Relaxed crystal structures

Bi2VO5 (Ama2), relaxed in r2SCAN+U:
{"group": "Ama2", "cell": {"a": 5.407, "b": 15.204, "c": 16.37}, "sites": [["Bi", "4b", 0.25, 0.0754, 0], ["Bi", "4b", 0.25, 0.0792, 0.3237], ["Bi", "4b", 0.25, 0.1043, 0.6643], ["Bi", "4b", 0.25, 0.412, 0.6656], ["Bi", "4b", 0.25, 0.4143, 0.3231], ["Bi", "4b", 0.25, 0.4181, 0.9978], ["V", "4b", 0.25, 0.2494, 0.4999], ["V", "4b", 0.25, 0.2525, 0.8414], ["V", "4b", 0.25, 0.2641, 0.1622], ["O", "4a", 0, 0, 0.0823], ["O", "4a", 0, 0, 0.2404], ["O", "4a", 0, 0, 0.4023], ["O", "4a", 0, 0, 0.5685], ["O", "4a", 0, 0, 0.7539], ["O", "4a", 0, 0, 0.9208], ["O", "4b", 0.25, 0.1542, 0.1646], ["O", "4b", 0.25, 0.3552, 0.5173], ["O", "4b", 0.25, 0.3567, 0.7985], ["O", "8c", 0.0032, 0.1979, 0.577], ["O", "8c", 0.0026, 0.2453, 0.4102], ["O", "8c", 0.0073, 0.3059, 0.2413]]}

LiV2O5 (Pmn21), relaxed in r2SCAN+U:
{"group": "Pmn2_1", "cell": {"a": 3.522, "b": 4.712, "c": 11.373}, "sites": [["Li", "2a", 0, 0.1918, 0], ["V", "2a", 0, 0.3599, 0.4009], ["V", "2a", 0, 0.416, 0.7009], ["O", "2a", 0, 0.0205, 0.4277], ["O", "2a", 0, 0.0791, 0.6944], ["O", "2a", 0, 0.4593, 0.2311], ["O", "2a", 0, 0.4949, 0.8761], ["O", "2a", 0, 0.5257, 0.5536]]}

MgV2O6 (P-1), relaxed in r2SCAN+U:
{"group": "P-1", "cell": {"a": 4.822, "b": 7.197, "c": 8.93, "alpha": 102.31, "beta": 90.46, "gamma": 93.1}, "sites": [["Mg", "1a", 0, 0, 0], ["Mg", "2i", 0.0204, 0.0214, 0.6691], ["V", "2i", 0.1255, 0.5854, 0.763], ["V", "2i", 0.4552, 0.7126, 0.1065], ["V", "2i", 0.4589, 0.7133, 0.4704], ["O", "2i", 0.1076, 0.8232, 0.8009], ["O", "2i", 0.1725, 0.8437, 0.1402], ["O", "2i", 0.1765, 0.8457, 0.4805], ["O", "2i", 0.1915, 0.5196, 0.2536], ["O", "2i", 0.3032, 0.5289, 0.5862], ["O", "2i", 0.3035, 0.5303, 0.9226], ["O", "2i", 0.3379, 0.1665, 0.3964], ["O", "2i", 0.345, 0.1657, 0.9851], ["O", "2i", 0.3689, 0.2237, 0.7018]]}
